Relaxed structures from a DFT study of CH2NH adsorbed on Al-terminated γ-TiAl(110)

They can include metastable forms and reference structures, such as a clean host or a free molecule. Learned potentials proposed many of the starting structures, and made any amorphous part.

A slab (Al48CH3NTi36), relaxed in rev-vdW-DF2 with the first 48 atoms held:
89
Lattice="12.1905 0 0 -4.0635 11.2331 0 0 0 25" pbc="T T F"
Al 0 1.404 6
Al 4.064 1.404 6
Al 8.127 1.404 6
Al 0 4.212 6
Al 4.064 4.212 6
Al 8.127 4.212 6
Al 0 7.021 6
Al 4.064 7.021 6
Al 8.127 7.021 6
Al 0 9.829 6
Al 4.064 9.829 6
Al 8.127 9.829 6
Ti 2.032 0 7.404
Ti 6.095 0 7.404
Ti 10.159 0 7.404
Ti 2.032 2.808 7.404
Ti 6.095 2.808 7.404
Ti 10.159 2.808 7.404
Ti -2.032 5.617 7.404
Ti 2.032 5.617 7.404
Ti 6.095 5.617 7.404
Ti -2.032 8.425 7.404
Ti 2.032 8.425 7.404
Ti 6.095 8.425 7.404
Al 0 1.404 8.808
Al 4.064 1.404 8.808
Al 8.127 1.404 8.808
Al 0 4.212 8.808
Al 4.064 4.212 8.808
Al 8.127 4.212 8.808
Al 0 7.021 8.808
Al 4.064 7.021 8.808
Al 8.127 7.021 8.808
Al 0 9.829 8.808
Al 4.064 9.829 8.808
Al 8.127 9.829 8.808
Ti 2.032 0 10.212
Ti 6.095 0 10.212
Ti 10.159 0 10.212
Ti 2.032 2.808 10.212
Ti 6.095 2.808 10.212
Ti 10.159 2.808 10.212
Ti -2.032 5.617 10.212
Ti 2.032 5.617 10.212
Ti 6.095 5.617 10.212
Ti -2.032 8.425 10.212
Ti 2.032 8.425 10.212
Ti 6.095 8.425 10.212
Al 0.003 1.395 11.646
Al 8.128 1.405 11.612
Al -0.013 4.223 11.628
Al 4.057 4.184 11.646
Al 8.133 4.214 11.611
Al -0.006 7.041 11.643
Al 4.075 6.979 11.617
Al 8.129 7.047 11.617
Al 4.073 9.808 11.599
Al 8.138 9.857 11.648
Al 4.046 1.394 11.727
Al -0.009 9.85 11.65
Ti 6.145 2.803 13.048
Ti 10.152 2.825 13.02
Ti 6.147 5.593 13.011
Ti 10.108 5.677 13.001
Ti 2.137 8.355 13.013
Ti 6.077 8.41 12.995
Ti 2.113 11.174 13.037
Ti 6.027 11.221 13.009
Ti 1.919 2.829 13.142
Ti 2.015 5.571 13.072
Ti -2.069 8.511 13.075
Ti 2.065 0.085 13.383
Al 4.151 4.195 14.335
Al 8.15 4.224 14.347
Al -0.147 4.29 14.349
Al -0.025 7.027 14.335
Al 4.108 6.955 14.347
Al 8.105 7.047 14.349
Al 0.183 9.71 14.302
Al -0.258 1.384 14.386
Al 8.141 1.401 14.358
Al 4.097 9.782 14.354
Al 8.008 9.829 14.366
Al 4.495 1.332 14.562
C 1.733 1.638 15.217
H 2.124 2.715 15.172
N 2.841 0.727 15.317
H 2.784 0.078 16.105
H 1.128 1.651 16.15

A slab (Al48CH3NTi36), relaxed in rev-vdW-DF2 with the first 48 atoms held:
89
Lattice="12.1905 0 0 -4.0635 11.2331 0 0 0 25" pbc="T T F"
Al 0 1.404 6
Al 4.064 1.404 6
Al 8.127 1.404 6
Al 0 4.212 6
Al 4.064 4.212 6
Al 8.127 4.212 6
Al 0 7.021 6
Al 4.064 7.021 6
Al 8.127 7.021 6
Al 0 9.829 6
Al 4.064 9.829 6
Al 8.127 9.829 6
Ti 2.032 0 7.404
Ti 6.095 0 7.404
Ti 10.159 0 7.404
Ti 2.032 2.808 7.404
Ti 6.095 2.808 7.404
Ti 10.159 2.808 7.404
Ti -2.032 5.617 7.404
Ti 2.032 5.617 7.404
Ti 6.095 5.617 7.404
Ti -2.032 8.425 7.404
Ti 2.032 8.425 7.404
Ti 6.095 8.425 7.404
Al 0 1.404 8.808
Al 4.064 1.404 8.808
Al 8.127 1.404 8.808
Al 0 4.212 8.808
Al 4.064 4.212 8.808
Al 8.127 4.212 8.808
Al 0 7.021 8.808
Al 4.064 7.021 8.808
Al 8.127 7.021 8.808
Al 0 9.829 8.808
Al 4.064 9.829 8.808
Al 8.127 9.829 8.808
Ti 2.032 0 10.212
Ti 6.095 0 10.212
Ti 10.159 0 10.212
Ti 2.032 2.808 10.212
Ti 6.095 2.808 10.212
Ti 10.159 2.808 10.212
Ti -2.032 5.617 10.212
Ti 2.032 5.617 10.212
Ti 6.095 5.617 10.212
Ti -2.032 8.425 10.212
Ti 2.032 8.425 10.212
Ti 6.095 8.425 10.212
Al 0.001 1.406 11.627
Al 4.067 1.419 11.633
Al 8.114 1.391 11.613
Al 8.128 4.2 11.608
Al 8.133 7.031 11.608
Al -0.002 9.832 11.625
Al 4.065 9.814 11.619
Al 8.128 9.841 11.62
Al 0.009 4.232 11.702
Al 4.054 4.236 11.664
Al 0.009 7.015 11.676
Al 4.06 6.988 11.654
Ti 2.048 0.025 13.03
Ti 2.055 2.832 13.043
Ti 6.12 2.813 13.038
Ti 10.119 2.759 13.01
Ti 6.198 5.611 13.04
Ti 10.094 5.617 12.991
Ti 2.084 8.425 13.003
Ti 6.122 8.418 13.013
Ti -2.066 8.46 13.043
Ti 2.039 11.217 13.028
Ti 6.056 11.212 13.012
Ti 1.918 5.667 13.351
Al -0.024 1.354 14.322
Al 4.183 7.02 14.342
Al 0.01 9.853 14.338
Al 8.118 9.853 14.344
Al 4.082 1.421 14.363
Al 8.118 1.375 14.352
Al 4.115 4.229 14.369
Al 8.167 4.187 14.37
Al 8.143 7.04 14.366
Al 4.075 9.803 14.364
Al -0.252 7.152 14.47
Al -0.391 4.012 14.625
N 1.091 6.151 15.355
H 1.755 6.709 15.905
C 0.585 4.959 16.097
H 1.426 4.346 16.463
H -0.039 5.253 16.962

A slab (Al48CH3NTi36), relaxed in rev-vdW-DF2 with the first 48 atoms held:
89
Lattice="12.1905 0 0 -4.0635 11.2331 0 0 0 25" pbc="T T F"
Al 0 1.404 6
Al 4.064 1.404 6
Al 8.127 1.404 6
Al 0 4.212 6
Al 4.064 4.212 6
Al 8.127 4.212 6
Al 0 7.021 6
Al 4.064 7.021 6
Al 8.127 7.021 6
Al 0 9.829 6
Al 4.064 9.829 6
Al 8.127 9.829 6
Ti 2.032 0 7.404
Ti 6.095 0 7.404
Ti 10.159 0 7.404
Ti 2.032 2.808 7.404
Ti 6.095 2.808 7.404
Ti 10.159 2.808 7.404
Ti -2.032 5.617 7.404
Ti 2.032 5.617 7.404
Ti 6.095 5.617 7.404
Ti -2.032 8.425 7.404
Ti 2.032 8.425 7.404
Ti 6.095 8.425 7.404
Al 0 1.404 8.808
Al 4.064 1.404 8.808
Al 8.127 1.404 8.808
Al 0 4.212 8.808
Al 4.064 4.212 8.808
Al 8.127 4.212 8.808
Al 0 7.021 8.808
Al 4.064 7.021 8.808
Al 8.127 7.021 8.808
Al 0 9.829 8.808
Al 4.064 9.829 8.808
Al 8.127 9.829 8.808
Ti 2.032 0 10.212
Ti 6.095 0 10.212
Ti 10.159 0 10.212
Ti 2.032 2.808 10.212
Ti 6.095 2.808 10.212
Ti 10.159 2.808 10.212
Ti -2.032 5.617 10.212
Ti 2.032 5.617 10.212
Ti 6.095 5.617 10.212
Ti -2.032 8.425 10.212
Ti 2.032 8.425 10.212
Ti 6.095 8.425 10.212
Al -0.01 1.425 11.618
Al 4.066 1.401 11.625
Al 8.125 1.381 11.632
Al -0.009 4.22 11.628
Al 4.082 4.217 11.619
Al 8.12 4.198 11.617
Al 8.129 7.013 11.607
Al 8.129 9.844 11.608
Al 0.009 7.027 11.678
Al 4.066 7.052 11.653
Al 0.006 9.808 11.703
Al 4.053 9.804 11.663
Ti 1.995 0.055 13.011
Ti 2.041 2.85 13.01
Ti 6.106 2.775 13.029
Ti 10.125 2.808 13.03
Ti 2.101 5.615 13.001
Ti 6.124 5.615 13.011
Ti 10.102 5.592 13.044
Ti -2.102 8.425 12.992
Ti 6.196 8.433 13.038
Ti 2.048 11.202 13.047
Ti 6.125 11.23 13.036
Ti 1.922 8.37 13.352
Al -0.002 1.448 14.343
Al 4.048 1.453 14.331
Al 0 4.2 14.327
Al 4.188 7.016 14.344
Al 8.133 1.373 14.363
Al 4.097 4.223 14.356
Al 8.106 4.187 14.358
Al 8.134 7.008 14.367
Al 4.117 9.809 14.369
Al 8.166 9.862 14.373
Al -0.242 6.888 14.462
Al -0.408 10.03 14.636
N 1.087 7.899 15.357
H 1.749 7.339 15.905
C 0.581 9.088 16.102
H 1.422 9.708 16.456
H -0.032 8.795 16.974

A slab (Al48CH3NTi36), relaxed in rev-vdW-DF2 with the first 48 atoms held:
89
Lattice="12.1905 0 0 -4.0635 11.2331 0 0 0 25" pbc="T T F"
Al 0 1.404 6
Al 4.064 1.404 6
Al 8.127 1.404 6
Al 0 4.212 6
Al 4.064 4.212 6
Al 8.127 4.212 6
Al 0 7.021 6
Al 4.064 7.021 6
Al 8.127 7.021 6
Al 0 9.829 6
Al 4.064 9.829 6
Al 8.127 9.829 6
Ti 2.032 0 7.404
Ti 6.095 0 7.404
Ti 10.159 0 7.404
Ti 2.032 2.808 7.404
Ti 6.095 2.808 7.404
Ti 10.159 2.808 7.404
Ti -2.032 5.617 7.404
Ti 2.032 5.617 7.404
Ti 6.095 5.617 7.404
Ti -2.032 8.425 7.404
Ti 2.032 8.425 7.404
Ti 6.095 8.425 7.404
Al 0 1.404 8.808
Al 4.064 1.404 8.808
Al 8.127 1.404 8.808
Al 0 4.212 8.808
Al 4.064 4.212 8.808
Al 8.127 4.212 8.808
Al 0 7.021 8.808
Al 4.064 7.021 8.808
Al 8.127 7.021 8.808
Al 0 9.829 8.808
Al 4.064 9.829 8.808
Al 8.127 9.829 8.808
Ti 2.032 0 10.212
Ti 6.095 0 10.212
Ti 10.159 0 10.212
Ti 2.032 2.808 10.212
Ti 6.095 2.808 10.212
Ti 10.159 2.808 10.212
Ti -2.032 5.617 10.212
Ti 2.032 5.617 10.212
Ti 6.095 5.617 10.212
Ti -2.032 8.425 10.212
Ti 2.032 8.425 10.212
Ti 6.095 8.425 10.212
Al 0.004 1.365 11.621
Al 4.062 1.428 11.617
Al 8.122 1.425 11.643
Al 0.007 4.194 11.603
Al 4.071 4.243 11.646
Al 8.117 4.232 11.647
Al 0.007 7.023 11.617
Al 0.005 9.829 11.615
Al 4.048 9.839 11.626
Al 8.125 9.81 11.642
Al 4.048 7.013 11.663
Al 8.118 7.01 11.68
Ti 6.042 0.063 12.996
Ti 2.005 2.785 12.987
Ti 10.245 2.752 13.028
Ti -1.945 5.571 13.032
Ti 1.984 5.6 13.026
Ti 2.033 8.446 13.037
Ti -1.991 11.202 13.022
Ti 6.062 2.896 13.067
Ti -1.975 8.414 13.055
Ti 6.042 8.436 13.063
Ti 6.08 11.183 13.083
Ti 6.138 5.745 13.333
Al 4.045 1.43 14.346
Al 8.095 1.423 14.339
Al 8.281 4.127 14.311
Al 8.186 9.789 14.346
Al 3.906 9.914 14.345
Al 0.038 1.341 14.351
Al 0.035 4.168 14.353
Al 3.928 4.2 14.357
Al 8.407 6.935 14.42
Al 0.027 7.018 14.364
Al 0.024 9.842 14.351
Al 3.671 6.989 14.582
N 5.519 7.214 14.986
H 5.733 8.231 15.182
C 6.606 6.423 15.531
H 6.27 5.474 15.973
H 7.139 6.973 16.336

A slab (Al48CH3NTi36), relaxed in rev-vdW-DF2 with the first 48 atoms held:
89
Lattice="12.1905 0 0 -4.0635 11.2331 0 0 0 25" pbc="T T F"
Al 0 1.404 6
Al 4.064 1.404 6
Al 8.127 1.404 6
Al 0 4.212 6
Al 4.064 4.212 6
Al 8.127 4.212 6
Al 0 7.021 6
Al 4.064 7.021 6
Al 8.127 7.021 6
Al 0 9.829 6
Al 4.064 9.829 6
Al 8.127 9.829 6
Ti 2.032 0 7.404
Ti 6.095 0 7.404
Ti 10.159 0 7.404
Ti 2.032 2.808 7.404
Ti 6.095 2.808 7.404
Ti 10.159 2.808 7.404
Ti -2.032 5.617 7.404
Ti 2.032 5.617 7.404
Ti 6.095 5.617 7.404
Ti -2.032 8.425 7.404
Ti 2.032 8.425 7.404
Ti 6.095 8.425 7.404
Al 0 1.404 8.808
Al 4.064 1.404 8.808
Al 8.127 1.404 8.808
Al 0 4.212 8.808
Al 4.064 4.212 8.808
Al 8.127 4.212 8.808
Al 0 7.021 8.808
Al 4.064 7.021 8.808
Al 8.127 7.021 8.808
Al 0 9.829 8.808
Al 4.064 9.829 8.808
Al 8.127 9.829 8.808
Ti 2.032 0 10.212
Ti 6.095 0 10.212
Ti 10.159 0 10.212
Ti 2.032 2.808 10.212
Ti 6.095 2.808 10.212
Ti 10.159 2.808 10.212
Ti -2.032 5.617 10.212
Ti 2.032 5.617 10.212
Ti 6.095 5.617 10.212
Ti -2.032 8.425 10.212
Ti 2.032 8.425 10.212
Ti 6.095 8.425 10.212
Al 8.144 1.393 11.596
Al 0.008 4.204 11.647
Al 8.149 4.235 11.601
Al 0.001 7.031 11.631
Al 4.051 6.984 11.628
Al 8.13 7.044 11.623
Al 4.047 9.802 11.606
Al 8.127 9.832 11.631
Al 0.003 9.861 11.644
Al -0.01 1.406 11.666
Al 4.054 1.435 11.673
Al 4.049 4.175 11.659
Ti 6.161 0.013 13.02
Ti 6.264 2.814 13.02
Ti 10.128 2.815 13.001
Ti 2.032 5.577 13.042
Ti 6.136 5.598 13.023
Ti -2.054 5.679 13.024
Ti 2.036 8.402 13.034
Ti 6.035 8.386 13.012
Ti -2.002 8.494 13.047
Ti 6.03 11.162 13.001
Ti 2.039 0.059 13.095
Ti 1.825 2.784 13.408
Al 4.24 1.45 14.34
Al 4.179 4.164 14.316
Al 8.127 7.057 14.338
Al 8.058 9.787 14.322
Al 8.172 1.383 14.366
Al 8.18 4.247 14.363
Al -0.227 4.306 14.41
Al 4.062 6.958 14.36
Al -0.011 7.052 14.353
Al 4.053 9.786 14.356
Al 0.051 9.887 14.372
Al 11.714 1.262 14.542
N 1.138 1.836 15.327
C 1.107 3.245 15.672
H 1.745 1.249 15.907
H 2.054 3.641 16.063
H 0.327 3.472 16.437
